Relaxed structures: Pm-3m CsPbCl3(100) on Fm-3m NaBr(100)

1 cell of CsPbCl3(100) on 2 of NaBr(100), with [001] along [001]; the film is strained by +4.7% and +4.7% in the plane and −1.5% along its normal. The learned potential PET-MAD placed the film on the substrate, for up to three pairs of terminations. DFT then relaxed up to 6 Å on each side of the interface, with the rest of the substrate held and the rest of the film rigid, and the same atoms of each slab alone.

The interface (14 Br, 12 Cl, 4 Cs, 14 Na and 4 Pb atoms), relaxed in r2SCAN+rVV10:
48
Lattice="4.165 4.165 0 -4.165 4.165 0 0 0 53.76" pbc="T T F"
Br -2.081 6.242 6.786
Br 2.084 6.242 6.786
Na -4.162 4.162 6.915
Na 0.003 4.162 6.915
Na -2.074 2.085 9.776
Br 0 4.162 9.814
Na -2.074 6.25 9.776
Br 0 8.327 9.814
Na 0 0 12.746
Br -2.083 2.083 12.746
Br 2.083 2.083 12.746
Na 0 4.165 12.746
Br 0 0 15.691
Na -2.082 2.082 15.691
Na 2.083 2.083 15.691
Br 0 4.165 15.691
Na 0 0 18.637
Br -2.082 2.082 18.637
Br 2.083 2.083 18.637
Na 0 4.165 18.637
Na 2.079 2.082 21.509
Br -0.003 4.165 21.603
Br 4.161 4.166 21.604
Na 2.078 6.248 21.643
Br 2.081 2.081 24.443
Na -0.002 4.164 24.607
Na 4.157 4.17 24.608
Br 2.075 6.252 24.571
Cl -0.014 0.033 27.516
Pb 2.055 2.096 27.473
Cl 0.021 4.139 27.505
Cs 1.941 6.37 30.007
Cl -1.877 6.058 30.179
Cl 0.048 4.108 32.987
Pb -2.034 6.191 32.987
Cl 0.048 8.273 32.987
Cl -2.034 6.191 35.757
Cs 2.131 6.191 35.757
Cl 0.048 4.108 38.527
Pb -2.034 6.191 38.527
Cl 0.048 8.273 38.527
Cl -2.034 6.191 41.297
Cs 2.131 6.191 41.297
Cl 0.039 4.106 44.113
Cl 0.04 8.279 44.115
Pb -2.05 6.2 44.227
Cs -2.029 2.032 46.323
Cl -2.067 6.189 46.948

The strained slab of Pm-3m CsPbCl3(100) alone (12 Cl, 4 Cs and 4 Pb atoms), relaxed in r2SCAN+rVV10:
20
Lattice="4.165 4.165 0 -4.165 4.165 0 0 0 33.6" pbc="T T F"
Pb 1.956 2.01 7.123
Cl 0.115 3.928 7.512
Cl -4.043 4.254 7.516
Cl -1.732 6.181 9.714
Cs 2.034 6.174 9.716
Cl 0.05 4.098 12.542
Pb -2.032 6.181 12.542
Cl 0.05 8.263 12.542
Cl -2.032 6.181 15.312
Cs 2.133 6.181 15.312
Cl 0.05 4.098 18.081
Pb -2.032 6.181 18.081
Cl 0.05 8.263 18.081
Cl -2.032 6.181 20.851
Cs 2.133 6.181 20.851
Cl 0.042 4.096 23.667
Cl 0.042 8.27 23.67
Pb -2.048 6.19 23.782
Cs 2.138 6.187 25.878
Cl -2.065 6.179 26.503

The interface (14 Br, 12 Cl, 4 Cs, 14 Na and 4 Pb atoms), relaxed in r2SCAN+rVV10:
48
Lattice="4.165 4.165 0 -4.165 4.165 0 0 0 53.76" pbc="T T F"
Br -2.081 6.242 6.915
Br 2.084 6.242 6.915
Na -4.162 4.162 7.044
Na 0.003 4.162 7.044
Na -2.074 2.085 9.906
Br 0 4.162 9.943
Na -2.074 6.25 9.906
Br 0 8.327 9.943
Na 0 0 12.876
Br -2.083 2.083 12.876
Br 2.083 2.083 12.876
Na 0 4.165 12.876
Br 0 0 15.821
Na -2.082 2.082 15.821
Na 2.083 2.083 15.821
Br 0 4.165 15.821
Na 0 0 18.766
Br -2.082 2.082 18.766
Br 2.083 2.083 18.766
Na 0 4.165 18.766
Br -4.138 4.181 21.639
Na 2.101 2.113 21.743
Na -2.07 2.082 21.751
Br 0.002 4.177 21.761
Na -4.065 4.21 24.41
Br -2.051 2.069 24.747
Br 2.129 2.158 24.741
Na -0.009 4.183 24.811
Cl -0.122 4.273 27.539
Cs 3.381 3.776 28.097
Pb -0.52 3.961 30.243
Cl 1.47 1.792 30.319
Cl 1.536 6.03 30.416
Cl -0.426 4.027 33.074
Cs 3.739 4.027 33.074
Cl 1.656 1.944 35.844
Pb -0.426 4.027 35.844
Cl 1.656 6.109 35.844
Cl -0.426 4.027 38.614
Cs 3.739 4.027 38.614
Cl 1.656 1.944 41.384
Pb -0.426 4.027 41.384
Cl 1.656 6.109 41.384
Cs 3.655 3.991 44.2
Cl -0.12 4.053 44.223
Cl 1.705 1.777 46.411
Cl 1.718 6.264 46.407
Pb -0.628 4.023 46.819

The strained slab of Pm-3m CsPbCl3(100) alone (12 Cl, 4 Cs and 4 Pb atoms), relaxed in r2SCAN+rVV10:
20
Lattice="4.165 4.165 0 -4.165 4.165 0 0 0 33.6" pbc="T T F"
Cl -0.127 4.296 7.152
Cs 3.512 3.797 7.819
Cl 1.525 1.794 9.927
Pb -0.452 3.987 9.85
Cl 1.599 6.039 10.02
Cl -0.394 4.047 12.728
Cs 3.771 4.047 12.728
Cl 1.689 1.964 15.498
Pb -0.394 4.047 15.498
Cl 1.689 6.129 15.498
Cl -0.394 4.047 18.268
Cs 3.771 4.047 18.268
Cl 1.689 1.964 21.038
Pb -0.394 4.047 21.038
Cl 1.689 6.129 21.038
Cs 3.687 4.011 23.854
Cl -0.087 4.073 23.877
Cl 1.737 1.797 26.065
Cl 1.75 6.284 26.061
Pb -0.596 4.043 26.473
